Relaxed structures from a DFT study of an O vacancy in amorphous In-Ga-Zn oxide (In:Ga:Zn = 10:1:1)

They can include metastable forms and reference structures, such as a clean host or a free molecule. Learned potentials proposed many of the starting structures, and made any amorphous part.

A periodic cell (Ga6In60O104Zn6, charge +2), relaxed in HSE06:
176
Lattice="13.3139 0 0 0 13.3139 0 0 0 13.3139" pbc="T T T"
O 1.91 7.704 0.04
O 12.559 2.208 0.08
O 2.394 4.847 0.112
In 13.082 7.748 0.077
In 6.319 3.328 0.209
Zn 10.751 5.727 0.26
In 6.207 6.687 0.283
O 2.029 2.352 0.469
In 6.86 9.632 0.517
O 8.769 10.594 0.557
O 12.668 5.582 0.713
O 6.243 11.613 0.839
In 8.226 12.609 0.789
In 10.456 9.513 0.947
O 10.021 0.339 0.965
O 4.784 2.237 1.046
O 5.037 8.56 1.038
In 2.985 9.558 0.968
In 13.124 11.448 1.097
In 0.646 1.15 1.297
O 4.792 5.509 1.288
In 2.888 6.445 1.449
O 9.667 3.277 1.666
Ga 8.475 4.757 1.719
In 3.045 3.453 1.94
O 1.401 10.596 1.974
O 9.982 5.918 2.161
O 12.938 7.764 2.219
O 11.379 11.043 2.173
O 7.003 3.618 2.265
O 7.369 6.254 2.271
O 7.132 0.323 2.396
O 12.97 13.173 2.424
In 5.293 12.209 2.538
O 2.744 8.187 2.626
O 3.893 10.667 2.72
O 2.068 5.133 2.831
In 12.04 5.879 2.826
In 10.926 13.06 2.776
O 10.086 8.828 2.898
In 5.762 2.013 2.969
O 6.929 9.045 3.034
O 4.279 0.525 3.185
O 12.099 3.697 3.188
O 1.626 2 3.255
Ga 10.364 3.004 3.327
In 5.812 5.216 3.265
In 8.57 7.526 3.265
In 4.817 8.632 3.307
O 4.39 3.611 3.51
Ga 2.234 10.909 3.601
In 0.902 8.074 3.776
O 9.113 11.62 3.817
O 10.12 1.257 3.981
O 4.595 6.699 4.077
In 10.865 10.378 4.12
Ga 2.838 0.909 4.208
In 7.887 0.076 4.365
O 6.285 11.829 4.41
In 7.736 10.217 4.524
O 1.994 12.554 4.463
In 0.187 2.998 4.555
O 9.521 3.953 4.646
In 3.138 5.33 4.701
O 6.735 1.838 4.824
O 12.312 6.662 4.762
O 1.32 9.842 4.807
O 11.614 12.301 4.842
O 6.81 5.256 5.093
O 4.416 9.578 5.175
Zn 7.696 3.58 5.298
O 1.856 7.06 5.347
O 8.698 8.289 5.27
O 1.536 4.255 5.46
In 0.223 12.663 5.512
O 12.918 1.341 5.788
O 3.414 1.552 5.788
O 11.565 9.439 5.777
In 10.665 0.628 6.049
O 12.385 4.03 6.128
In 10.734 7.555 6.138
Ga 10.573 4.16 6.173
In 5.243 11.231 6.187
O 8.731 13.242 6.244
O 4.231 4.218 6.29
In 0.337 5.83 6.394
In 3.069 8.552 6.352
In 5.357 1.892 6.519
O 7.222 10.394 6.6
Zn 2.666 3.151 6.671
In 5.727 5.485 6.884
O 10.032 5.736 6.871
O 10.173 2.567 7.047
In 13.106 9.579 7.135
O 5.81 13.099 7.113
O 6.936 3.254 7.156
O 4.243 7.118 7.277
In 7.636 8.466 7.325
O 0.346 11.663 7.329
O 12.565 7.397 7.458
In 12.608 2.295 7.823
O 1.705 9.221 7.786
O 4.173 10.562 7.818
In 7.769 12.352 7.829
O 7.246 6.491 7.938
O 11.488 0.37 7.968
O 1.376 2.822 8.011
O 9.607 8.206 7.973
O 1.663 5.889 8.086
In 8.501 2.691 8.375
O 2.803 13.104 8.41
O 4.546 1.862 8.529
In 2.239 11.142 8.487
O 12.401 4.093 8.841
In 9.28 6.15 8.775
Ga 3.299 6.589 8.818
Zn 10.139 9.742 9.025
O 9.261 11.461 9.024
Zn 12.973 12.653 8.951
O 4.885 5.384 9.128
O 12.089 9.612 9.108
In 4.799 13.095 9.099
O 8.509 0.77 9.214
O 6.773 8.796 9.267
In 2.222 1.529 9.395
O 6.517 11.765 9.429
O 9.493 4.142 9.536
In 1.129 4.484 9.524
In 12.423 7.52 9.519
Zn 10.293 13.15 9.493
O 0.103 1.159 9.674
In 5.119 9.972 9.68
In 5.029 3.378 9.782
O 3.871 8.253 9.873
In 6.125 6.926 9.961
O 7.092 3.1 10.097
O 0.99 11.357 10.209
O 2.873 3.515 10.278
O 10.755 6.648 10.274
O 2.379 6.245 10.536
O 4.002 11.577 10.479
In 11.374 3.893 10.599
O 8.068 6.317 10.633
O 11.738 12.339 10.635
In 8.038 10.913 10.788
In 7.432 1.135 11.001
O 9.611 9.571 10.954
In 12.598 10.409 11.034
O 5.4 0.655 11.121
O 10.86 1.845 11.244
O 0.153 8.261 11.177
O 2.358 0.822 11.304
O 13.296 4.4 11.286
In 2.329 8.242 11.318
In 8.324 4.317 11.372
In 12.654 0.765 11.585
In 9.325 7.686 11.671
O 6.274 10.19 11.747
In 3.583 5.046 11.76
O 5.219 6.391 11.787
In 2.288 12.094 11.787
O 4.9 3.366 11.952
O 7.792 12.656 12.018
In 5.417 12.069 12.165
O 10.239 4.349 12.347
O 2.555 10.082 12.361
In 3.779 1.504 12.614
O 8.043 2.355 12.595
O 0.464 12.855 12.978
O 12.364 9.958 13.102
In 10.208 2.225 13.248
In 0.48 3.999 13.192
O 10.859 7.682 13.173
O 7.832 7.921 13.17
O 3.77 12.755 13.244
O 7.605 4.978 13.282

A periodic cell (Ga6In60O104Zn6), relaxed in r2SCAN:
176
Lattice="13.3139 0 0 0 13.3139 0 0 0 13.3139" pbc="T T T"
O 2.42 4.886 0.019
O 1.917 7.785 0.043
O 3.823 12.888 0.037
In 13.091 7.728 0.056
O 8.729 10.731 0.089
In 6.314 3.331 0.271
In 6.359 6.674 0.336
In 10.397 9.612 0.487
O 1.791 2.41 0.641
In 6.899 9.579 0.614
O 12.762 5.571 0.683
O 6.227 11.521 0.98
In 8.18 12.598 1.013
O 10.048 0.214 1.052
O 4.644 2.336 1.109
O 5.063 8.413 1.123
In 3.029 9.506 1.103
In 13.142 11.45 1.079
O 4.926 5.42 1.268
In 3.058 6.433 1.331
O 9.688 3.142 1.545
In 0.233 1.496 1.721
Ga 8.556 4.676 1.657
O 10.005 5.828 1.657
O 1.361 10.503 2.014
In 2.972 3.431 2.056
O 11.421 10.85 2.084
O 7.049 3.575 2.293
O 7.451 6.212 2.311
O 12.781 7.935 2.305
O 9.606 9.04 2.325
O 6.906 0.437 2.358
O 12.89 13.071 2.469
In 5.176 12.206 2.586
O 2.828 8.052 2.687
O 2.23 5.239 2.85
O 12.323 2.824 2.921
In 11.638 5.877 2.897
O 3.836 10.599 2.874
In 5.661 2.037 3.012
O 6.914 9.139 2.98
In 10.806 12.733 2.95
Ga 10.465 2.769 3.14
O 4.195 0.527 3.295
In 5.918 5.179 3.329
In 8.587 7.563 3.3
O 8.826 11.879 3.301
O 1.639 2.045 3.417
In 4.897 8.585 3.412
In 11.412 9.193 3.398
O 4.393 3.648 3.621
In 1.055 7.587 3.722
Ga 2.105 10.781 3.675
O 9.858 1.239 3.976
O 10.293 4.332 4.101
O 10.543 7.255 4.101
In 7.804 0.166 4.316
Ga 2.741 0.831 4.308
O 13.123 5.905 4.273
O 4.758 6.649 4.257
In 7.848 10.375 4.435
O 6.234 11.851 4.44
O 1.903 12.453 4.522
In 0.122 3.12 4.654
In 3.207 5.264 4.791
O 1.281 9.558 4.809
O 6.62 1.842 4.905
O 11.457 12.513 4.964
O 6.965 5.078 5.166
O 8.406 8.491 5.296
O 4.527 9.495 5.307
O 11.494 9.627 5.412
Zn 7.69 3.382 5.524
O 1.997 6.937 5.531
In 0.082 12.785 5.463
O 1.541 4.225 5.621
O 3.269 1.479 5.912
Ga 10.468 4.337 5.93
In 10.473 0.738 6.033
O 13 1.462 5.958
In 10.455 7.852 6.112
O 8.614 13.167 6.222
O 12.239 4.011 6.343
In 5.259 11.247 6.253
O 9.434 2.83 6.444
O 4.19 4.195 6.42
In 0.246 5.836 6.376
In 3.081 8.529 6.401
In 5.224 1.845 6.58
O 9.969 5.858 6.747
In 13.13 9.606 6.728
O 7.249 10.558 6.678
Zn 2.61 3.095 6.783
In 5.792 5.387 6.96
O 12.416 7.573 6.97
O 5.751 13.14 7.202
O 6.653 3.27 7.345
In 7.516 8.576 7.329
O 0.283 11.678 7.26
O 4.23 7.076 7.395
O 1.629 9.187 7.73
In 12.594 2.386 7.932
O 7.267 6.526 7.95
O 4.193 10.599 7.934
In 7.793 12.345 7.939
O 11.216 0.587 7.977
O 9.509 8.373 7.979
O 1.344 3.033 8.215
In 8.384 2.736 8.356
O 0.54 5.986 8.445
In 2.168 11.065 8.512
O 2.719 13.033 8.531
O 4.329 1.876 8.577
In 9.35 6.179 8.69
Zn 12.7 12.674 8.67
O 12.149 9.586 8.917
Ga 3.672 6.83 9.096
Zn 10.21 9.844 9.065
O 8.414 0.834 9.192
In 12.613 7.491 9.209
In 4.76 13.085 9.15
O 5.019 5.41 9.28
O 6.797 8.81 9.322
O 9.299 11.562 9.271
In 2.205 1.521 9.441
O 9.538 4.122 9.392
O 0.126 1.004 9.534
O 6.555 11.854 9.569
Zn 10.269 0.011 9.714
In 1.337 4.612 9.694
In 5.051 3.321 9.828
In 5.235 10.082 9.845
O 10.855 6.756 10.043
O 3.886 8.453 10.009
O 7.11 3.155 10.123
In 6.367 6.918 10.056
In 11.408 3.449 10.314
O 2.949 3.51 10.439
O 2.5 6.302 10.435
O 1.366 10.693 10.441
O 11.941 12.218 10.444
O 8.241 6.242 10.63
O 4.077 11.685 10.629
In 12.638 10.279 10.918
In 7.346 1.158 11.006
O 5.281 0.808 11.107
O 10.796 1.425 11.135
O 13.262 4.129 11.135
O 0.15 8.166 11.113
O 9.855 9.615 11.06
In 8.206 10.979 11.129
In 2.227 8.613 11.297
O 2.161 0.857 11.413
In 8.439 4.245 11.383
In 12.852 0.631 11.548
In 9.501 7.645 11.552
In 3.74 5.14 11.785
O 5.33 6.496 11.827
O 6.324 10.223 11.819
In 2.355 12.054 11.899
O 4.959 3.405 12.008
O 10.415 4.099 12.129
O 7.621 12.793 12.187
In 5.459 12.139 12.282
O 3.006 10.149 12.532
O 8.061 2.35 12.589
In 3.668 1.592 12.656
O 0.477 12.566 12.811
O 10.966 7.589 13.038
O 7.903 7.958 13.048
O 12.415 9.907 13.022
In 0.494 3.963 13.105
In 10.225 2 13.176
O 12.483 2.075 13.235
O 7.671 4.943 13.26
Zn 10.926 5.553 13.28

A periodic cell (Ga6In60O104Zn6), relaxed in HSE06:
176
Lattice="13.3139 0 0 0 13.3139 0 0 0 13.3139" pbc="T T T"
In 13.083 7.731 0.047
O 1.911 7.789 0.045
O 3.848 12.889 0.021
O 8.729 10.728 0.104
In 6.311 3.352 0.266
In 6.354 6.679 0.332
In 10.395 9.613 0.496
O 12.816 5.596 0.589
In 6.889 9.59 0.593
O 1.752 2.451 0.671
O 6.235 11.526 0.993
In 13.136 11.455 1.047
In 8.173 12.594 1.007
O 10.014 0.22 1.073
O 4.645 2.345 1.098
O 5.075 8.452 1.127
In 3.021 9.504 1.103
O 4.935 5.467 1.278
In 3.034 6.413 1.325
O 9.678 3.12 1.566
O 10.059 5.773 1.645
In 0.2 1.536 1.722
Ga 8.567 4.676 1.655
O 1.367 10.542 1.984
In 2.969 3.396 2.082
O 11.428 10.848 2.081
O 7.037 3.576 2.277
O 7.488 6.198 2.332
O 12.758 7.953 2.299
O 9.611 9.02 2.317
O 6.912 0.42 2.377
O 12.853 13.088 2.376
In 5.189 12.189 2.609
O 2.812 8.043 2.667
O 2.244 5.207 2.833
O 3.823 10.605 2.869
In 10.809 12.728 2.947
In 5.671 2.031 3.005
O 12.316 2.804 2.977
In 11.591 5.904 2.965
O 6.903 9.144 3.023
Ga 10.457 2.767 3.163
O 4.203 0.519 3.279
In 5.918 5.183 3.321
In 8.545 7.604 3.324
O 1.641 2.027 3.428
In 4.882 8.593 3.404
In 11.395 9.198 3.395
O 8.841 11.866 3.359
O 4.41 3.64 3.606
In 1.036 7.645 3.718
Ga 2.086 10.805 3.654
O 9.853 1.238 4.004
O 10.283 4.33 4.122
O 10.494 7.274 4.118
O 4.753 6.658 4.221
In 7.807 0.158 4.321
Ga 2.759 0.827 4.306
O 13.108 6 4.279
In 7.833 10.382 4.47
O 6.226 11.844 4.463
O 1.89 12.467 4.521
In 0.135 3.068 4.691
In 3.196 5.288 4.767
O 1.225 9.587 4.76
O 6.613 1.819 4.907
O 11.505 12.567 4.947
O 6.934 5.063 5.168
O 8.398 8.507 5.318
O 4.487 9.508 5.296
O 11.496 9.619 5.404
Zn 7.664 3.37 5.531
O 1.996 6.958 5.512
In 0.106 12.798 5.52
O 1.529 4.244 5.597
O 3.306 1.502 5.894
In 10.447 0.705 6.046
O 13.091 1.46 6.025
Ga 10.468 4.327 5.95
In 10.459 7.858 6.125
O 8.601 13.141 6.23
O 12.244 4.004 6.314
In 5.259 11.218 6.272
O 4.153 4.282 6.413
In 0.24 5.843 6.363
In 3.099 8.504 6.404
O 9.414 2.837 6.463
In 5.242 1.785 6.598
In 13.138 9.602 6.705
O 7.234 10.538 6.698
Zn 2.623 3.12 6.763
O 10.004 5.86 6.767
In 5.79 5.386 6.958
O 12.425 7.59 6.971
O 5.747 13.106 7.219
O 6.626 3.248 7.349
In 7.524 8.562 7.347
O 0.283 11.663 7.272
O 4.256 7.106 7.418
O 1.643 9.215 7.677
O 7.285 6.507 7.943
In 7.784 12.332 7.949
O 11.226 0.57 7.959
In 12.602 2.393 7.963
O 9.508 8.374 7.976
O 4.199 10.601 7.952
O 1.368 3.011 8.215
In 8.366 2.75 8.366
O 0.494 5.963 8.439
In 2.18 11.062 8.504
O 2.733 13.024 8.548
O 4.357 1.853 8.59
In 9.364 6.174 8.696
Zn 12.706 12.674 8.683
O 12.152 9.576 8.942
Ga 3.693 6.843 9.11
Zn 10.212 9.839 9.084
O 8.394 0.846 9.188
In 12.607 7.491 9.211
In 4.765 13.069 9.169
O 5.036 5.412 9.275
O 6.746 8.771 9.308
O 9.288 11.567 9.268
In 2.212 1.511 9.446
O 9.52 4.125 9.396
O 0.145 0.981 9.571
O 6.555 11.829 9.569
Zn 10.259 0.012 9.694
In 1.339 4.602 9.67
In 5.061 3.321 9.812
In 5.228 10.068 9.855
O 10.847 6.783 10.038
O 3.861 8.462 10.033
O 7.109 3.161 10.133
In 6.389 6.885 10.053
In 11.408 3.423 10.301
O 2.975 3.528 10.401
O 2.504 6.282 10.4
O 1.385 10.705 10.422
O 11.924 12.201 10.439
O 8.255 6.24 10.64
O 4.096 11.676 10.644
In 12.679 10.293 10.912
In 7.363 1.166 11.014
O 9.773 9.6 11.043
O 5.319 0.788 11.111
O 10.77 1.406 11.149
O 13.286 4.085 11.11
O 0.165 8.177 11.108
In 8.192 10.992 11.122
In 2.223 8.626 11.315
O 2.242 0.869 11.411
In 8.449 4.244 11.386
In 12.799 0.612 11.55
In 9.491 7.646 11.563
In 3.749 5.133 11.749
O 5.342 6.476 11.816
O 6.327 10.235 11.822
In 2.371 12.071 11.89
O 4.969 3.398 11.998
O 10.42 4.088 12.112
O 7.631 12.793 12.185
In 5.473 12.14 12.281
O 2.958 10.162 12.547
In 3.734 1.58 12.639
O 8.058 2.36 12.589
O 0.467 12.534 12.746
O 10.952 7.602 13.033
O 12.393 9.915 13.002
In 0.535 3.978 13.065
O 7.878 7.959 13.056
In 10.222 2 13.188
O 12.463 2.063 13.226
O 2.449 4.9 13.293
O 7.675 4.946 13.262
Zn 10.973 5.535 13.271

A periodic cell (Ga6In60O104Zn6), relaxed in r2SCAN:
176
Lattice="13.3139 0 0 0 13.3139 0 0 0 13.3139" pbc="T T T"
O 2.442 4.902 0.009
O 1.937 7.803 0.023
In 13.114 7.76 0.002
O 3.847 12.879 0.032
O 8.738 10.715 0.089
In 6.33 3.329 0.27
In 6.387 6.664 0.334
In 10.411 9.608 0.493
In 6.907 9.569 0.615
O 1.761 2.436 0.67
O 12.793 5.599 0.662
O 10.052 0.191 1.034
O 6.234 11.51 0.966
In 8.183 12.585 1.007
O 4.645 2.344 1.1
O 5.071 8.415 1.115
In 3.04 9.534 1.085
In 13.139 11.485 1.064
O 4.941 5.43 1.264
In 3.077 6.457 1.324
O 9.655 3.093 1.555
Ga 8.576 4.655 1.69
O 10.08 5.744 1.694
In 0.167 1.586 1.765
In 2.985 3.456 2.041
O 1.376 10.553 1.981
O 11.439 10.851 2.087
O 6.899 0.435 2.34
O 7.037 3.576 2.291
O 7.49 6.198 2.305
O 12.816 7.981 2.278
O 9.643 9.004 2.328
O 12.864 13.116 2.432
In 5.173 12.228 2.555
In 11.813 6.022 2.74
O 2.833 8.087 2.666
O 2.246 5.259 2.839
O 3.838 10.622 2.856
In 5.667 2.045 3.015
O 12.225 2.927 3.002
O 6.936 9.119 2.975
In 10.804 12.724 2.954
Ga 10.364 2.757 3.187
O 4.188 0.546 3.277
In 5.919 5.194 3.321
In 8.625 7.53 3.317
O 8.823 11.853 3.277
O 1.604 2.062 3.432
In 4.905 8.603 3.394
In 11.427 9.209 3.414
O 4.391 3.652 3.617
In 1.096 7.656 3.747
Ga 2.105 10.817 3.652
O 9.85 1.166 3.976
O 10.594 7.197 4.085
O 13.162 5.97 4.247
O 4.746 6.667 4.217
In 7.805 0.148 4.302
Ga 2.743 0.857 4.302
O 9.698 4.1 4.26
In 7.849 10.362 4.432
O 6.232 11.848 4.415
O 1.909 12.479 4.515
In 0.129 3.112 4.687
In 3.214 5.284 4.792
O 1.228 9.614 4.772
O 6.687 1.872 4.882
O 11.493 12.509 4.966
O 6.946 5.099 5.155
Zn 7.854 3.434 5.335
O 8.439 8.473 5.288
O 4.512 9.514 5.278
O 11.479 9.616 5.424
O 2.024 6.975 5.547
In 0.104 12.791 5.493
O 1.547 4.249 5.628
O 3.307 1.508 5.891
O 13.037 1.465 5.997
Ga 10.421 4.286 5.955
In 10.461 0.696 6.056
In 10.468 7.813 6.099
In 5.257 11.258 6.229
O 8.624 13.073 6.194
O 12.215 4.041 6.253
O 4.194 4.213 6.421
In 0.251 5.853 6.355
In 5.273 1.884 6.55
In 3.14 8.542 6.451
O 9.519 2.721 6.559
In 13.133 9.607 6.722
O 7.233 10.527 6.658
Zn 2.627 3.103 6.784
O 9.97 5.83 6.761
In 5.838 5.351 6.955
O 12.424 7.573 6.964
O 5.757 13.148 7.173
O 6.692 3.292 7.307
In 7.532 8.557 7.323
O 0.304 11.669 7.273
O 4.281 7.073 7.402
O 1.631 9.184 7.721
In 12.584 2.371 7.946
O 4.184 10.554 7.894
In 7.792 12.323 7.927
O 11.238 0.533 7.985
O 7.284 6.517 7.964
O 9.526 8.352 7.972
O 1.347 3.022 8.208
In 8.379 2.727 8.352
O 0.522 5.967 8.433
In 2.178 11.065 8.504
O 2.732 13.034 8.515
O 4.347 1.884 8.555
In 9.361 6.17 8.702
Zn 12.716 12.659 8.683
O 12.158 9.582 8.913
Ga 3.7 6.814 9.093
Zn 10.217 9.827 9.057
In 4.773 13.104 9.13
O 8.417 0.812 9.185
In 12.62 7.488 9.201
O 5.035 5.402 9.301
O 6.818 8.812 9.317
O 9.289 11.534 9.268
In 2.215 1.518 9.438
O 9.535 4.116 9.408
O 6.541 11.852 9.543
O 0.142 0.991 9.551
In 1.346 4.606 9.678
Zn 10.265 13.307 9.704
In 5.06 3.312 9.827
In 5.246 10.081 9.82
O 3.905 8.447 9.995
O 7.116 3.14 10.119
O 10.872 6.748 10.051
In 6.384 6.923 10.056
In 11.409 3.446 10.304
O 2.955 3.508 10.435
O 2.508 6.3 10.417
O 1.375 10.689 10.43
O 11.925 12.211 10.445
O 8.252 6.24 10.642
O 4.083 11.687 10.599
In 12.643 10.286 10.912
In 7.36 1.144 10.998
O 5.292 0.806 11.099
O 10.794 1.421 11.133
O 13.263 4.146 11.124
O 0.166 8.171 11.102
O 9.882 9.603 11.061
In 8.223 10.957 11.13
In 2.249 8.624 11.278
O 2.196 0.864 11.414
In 8.444 4.237 11.382
In 12.831 0.629 11.55
In 9.519 7.638 11.558
In 3.759 5.147 11.771
O 5.347 6.505 11.83
O 6.336 10.211 11.802
In 2.369 12.06 11.881
O 4.976 3.411 12.004
O 10.423 4.087 12.128
O 7.63 12.775 12.173
In 5.469 12.122 12.262
O 3.039 10.159 12.509
In 3.704 1.585 12.648
O 8.063 2.34 12.582
O 0.472 12.538 12.756
O 12.418 9.912 13.015
In 0.524 3.974 13.079
O 10.979 7.571 13.054
O 7.925 7.954 13.052
In 10.22 1.989 13.177
O 12.47 2.096 13.241
O 7.702 4.934 13.27
Zn 10.934 5.535 13.266

A periodic cell (Ga6In60O104Zn6), relaxed in HSE06:
176
Lattice="13.3139 0 0 0 13.3139 0 0 0 13.3139" pbc="T T T"
O 1.926 7.807 0.023
O 3.887 12.872 0.019
O 8.744 10.712 0.1
In 6.302 3.387 0.273
In 6.381 6.676 0.322
In 10.415 9.616 0.501
O 12.809 5.633 0.644
In 6.91 9.575 0.606
O 1.664 2.519 0.735
O 6.248 11.509 0.979
In 13.14 11.494 1.042
In 8.177 12.579 1.004
O 10.015 0.201 1.057
O 4.629 2.357 1.087
O 5.083 8.447 1.113
In 3.029 9.528 1.088
O 4.957 5.457 1.253
In 3.06 6.425 1.314
O 9.648 3.087 1.572
Ga 8.582 4.658 1.689
O 10.117 5.707 1.701
In 0.104 1.619 1.767
O 1.382 10.587 1.964
In 2.96 3.392 2.098
O 11.445 10.857 2.081
O 7.024 3.576 2.276
O 7.514 6.188 2.325
O 12.805 8.024 2.266
O 9.657 8.989 2.319
O 6.9 0.413 2.36
O 12.827 13.129 2.363
O 2.825 8.069 2.64
In 5.186 12.211 2.572
In 11.822 6.093 2.732
O 2.269 5.222 2.823
O 3.828 10.626 2.851
In 5.677 2.033 3.004
O 6.932 9.115 3
In 10.802 12.723 2.957
O 12.204 2.886 3.061
Ga 10.341 2.744 3.209
O 4.193 0.537 3.264
In 5.915 5.193 3.311
In 8.614 7.551 3.322
O 8.836 11.833 3.325
In 4.898 8.604 3.383
In 11.415 9.229 3.415
O 1.601 2.036 3.456
O 4.41 3.636 3.607
Ga 2.095 10.845 3.638
In 1.095 7.716 3.747
O 9.833 1.149 3.995
O 10.577 7.212 4.084
O 13.168 6.063 4.232
O 4.738 6.67 4.175
In 7.806 0.129 4.309
Ga 2.762 0.849 4.312
O 9.649 4.058 4.295
O 6.228 11.833 4.431
In 7.839 10.355 4.451
O 1.897 12.491 4.528
In 0.132 3.065 4.722
O 1.202 9.644 4.739
In 3.201 5.308 4.776
O 6.683 1.846 4.881
O 11.528 12.568 4.96
O 6.91 5.077 5.154
Zn 7.843 3.422 5.311
O 8.442 8.475 5.293
O 4.486 9.517 5.265
O 11.49 9.612 5.419
O 2.027 6.994 5.534
In 0.119 12.806 5.548
O 1.532 4.261 5.604
O 3.349 1.529 5.882
Ga 10.415 4.27 5.971
In 10.433 0.675 6.076
O 13.115 1.467 6.066
In 10.476 7.81 6.097
O 12.211 4.052 6.206
In 5.265 11.223 6.242
O 8.61 13.054 6.208
In 0.241 5.858 6.333
O 4.148 4.307 6.425
In 3.152 8.527 6.449
In 5.3 1.82 6.568
O 9.521 2.707 6.592
In 13.137 9.605 6.716
O 7.228 10.499 6.665
Zn 2.637 3.127 6.767
O 9.993 5.827 6.769
In 5.838 5.343 6.95
O 12.431 7.585 6.959
O 5.754 13.109 7.184
O 6.664 3.271 7.316
In 7.543 8.536 7.329
O 0.302 11.659 7.289
O 4.309 7.116 7.423
O 1.645 9.213 7.677
O 4.191 10.562 7.907
In 7.784 12.305 7.936
O 11.252 0.512 7.977
In 12.596 2.362 7.99
O 7.304 6.495 7.951
O 9.529 8.35 7.958
O 1.371 2.999 8.213
In 8.364 2.736 8.361
O 0.472 5.94 8.422
In 2.191 11.064 8.5
O 2.743 13.028 8.542
O 4.383 1.854 8.571
In 9.375 6.162 8.701
Zn 12.724 12.659 8.708
O 12.162 9.569 8.931
Ga 3.717 6.833 9.098
Zn 10.217 9.817 9.067
In 4.779 13.08 9.145
O 8.392 0.82 9.182
In 12.615 7.482 9.199
O 5.05 5.409 9.286
O 6.773 8.772 9.294
O 9.278 11.535 9.266
O 9.524 4.117 9.411
In 2.225 1.514 9.453
O 6.539 11.823 9.537
O 0.161 0.972 9.605
In 1.34 4.6 9.659
Zn 10.25 13.307 9.685
In 5.076 3.323 9.793
In 5.244 10.065 9.823
O 10.863 6.775 10.042
In 6.406 6.891 10.045
O 3.881 8.458 10.02
O 7.118 3.147 10.126
In 11.407 3.432 10.303
O 2.983 3.531 10.386
O 2.509 6.284 10.373
O 1.39 10.706 10.416
O 11.907 12.194 10.451
O 8.266 6.239 10.647
O 4.103 11.672 10.615
In 12.679 10.296 10.902
In 7.383 1.156 11.013
O 9.817 9.589 11.044
O 5.34 0.775 11.104
O 10.754 1.409 11.139
O 13.274 4.141 11.12
O 0.178 8.183 11.097
In 8.219 10.967 11.126
In 2.245 8.641 11.295
O 2.293 0.88 11.421
In 8.448 4.237 11.386
In 12.764 0.609 11.565
In 9.51 7.641 11.563
In 3.762 5.139 11.727
O 5.36 6.479 11.81
O 6.35 10.213 11.801
In 2.386 12.082 11.879
O 4.989 3.405 11.98
O 10.421 4.09 12.116
O 7.646 12.773 12.17
In 5.491 12.107 12.259
O 2.984 10.175 12.529
In 3.821 1.557 12.607
O 8.051 2.36 12.587
O 0.472 12.531 12.718
O 10.971 7.584 13.046
O 12.402 9.925 12.996
In 0.542 4.019 13.065
O 7.909 7.955 13.059
In 10.2 1.99 13.188
O 12.424 2.074 13.229
O 2.45 4.938 13.262
O 7.707 4.946 13.272
Zn 10.952 5.53 13.267
In 13.108 7.78 13.302
